Relaxed crystal structures

KTaS2 (P63/mmc), relaxed in r2SCAN:
{"group": "P6_3/mmc", "cell": {"a": 3.451, "c": 15.367}, "sites": [["K", "2a", 0, 0, 0], ["Ta", "2d", "1/3", "2/3", 0.75], ["S", "4f", "1/3", "2/3", 0.1507]]}

KNbS2 (P-6m2), relaxed in r2SCAN:
{"group": "P-6m2", "cell": {"a": 3.461, "c": 7.77}, "sites": [["K", "1a", 0, 0, 0], ["Nb", "1b", 0, 0, 0.5], ["S", "2h", "1/3", "2/3", 0.3023]]}

KTiS2 (R-3m), relaxed in r2SCAN:
{"group": "R-3m", "cell": {"a": 3.655, "c": 21.749}, "sites": [["K", "3a", 0, 0, 0], ["Ti", "3b", 0, 0, 0.5], ["S", "6c", 0, 0, 0.2296]]}

K2TiS3 (C2/m), relaxed in r2SCAN:
{"group": "C2/m", "cell": {"a": 6.73, "b": 11.674, "c": 7.627, "beta": 107.88}, "sites": [["Ti", "4g", 0, 0.1685, 0], ["K", "2b", 0, 0.5, 0], ["K", "2c", 0, 0, 0.5], ["K", "4h", 0, 0.3501, 0.5], ["S", "4i", 0.1714, 0, 0.188], ["S", "8j", 0.2639, 0.3024, 0.1924]]}

K2TiS3 (Amm2), relaxed in r2SCAN:
{"group": "Amm2", "cell": {"a": 9.978, "b": 11.833, "c": 8.237}, "sites": [["Ti", "2a", 0, 0, 0.915], ["S", "2a", 0, 0, 0.6495], ["K", "4d", 0, 0.1561, 0.3355], ["S", "8f", 0.1649, 0.1366, -0.0019], ["Ti", "4c", 0.326, 0, 0.0952], ["S", "4c", 0.2971, 0, 0.3597], ["K", "8f", 0.3123, 0.168, 0.6676], ["S", "4e", 0.5, 0.1343, 0.0181]]}

K2NbS3 (C2/m), relaxed in r2SCAN:
{"group": "C2/m", "cell": {"a": 8.44, "b": 11.974, "c": 6.46, "beta": 92.61}, "sites": [["K", "8j", 0.6637, 0.1592, 0.2617], ["Nb", "4i", 0.0805, 0, 0.2145], ["S", "4i", 0.3504, 0, 0.219], ["S", "4g", 0, 0.1556, 0], ["S", "4h", 0, 0.128, 0.5]]}

KZrS2 (P-3m1), relaxed in r2SCAN:
{"group": "P-3m1", "cell": {"a": 3.715, "c": 7.636}, "sites": [["K", "1a", 0, 0, 0], ["Zr", "1b", 0, 0, 0.5], ["S", "2d", "1/3", "2/3", 0.3007]]}
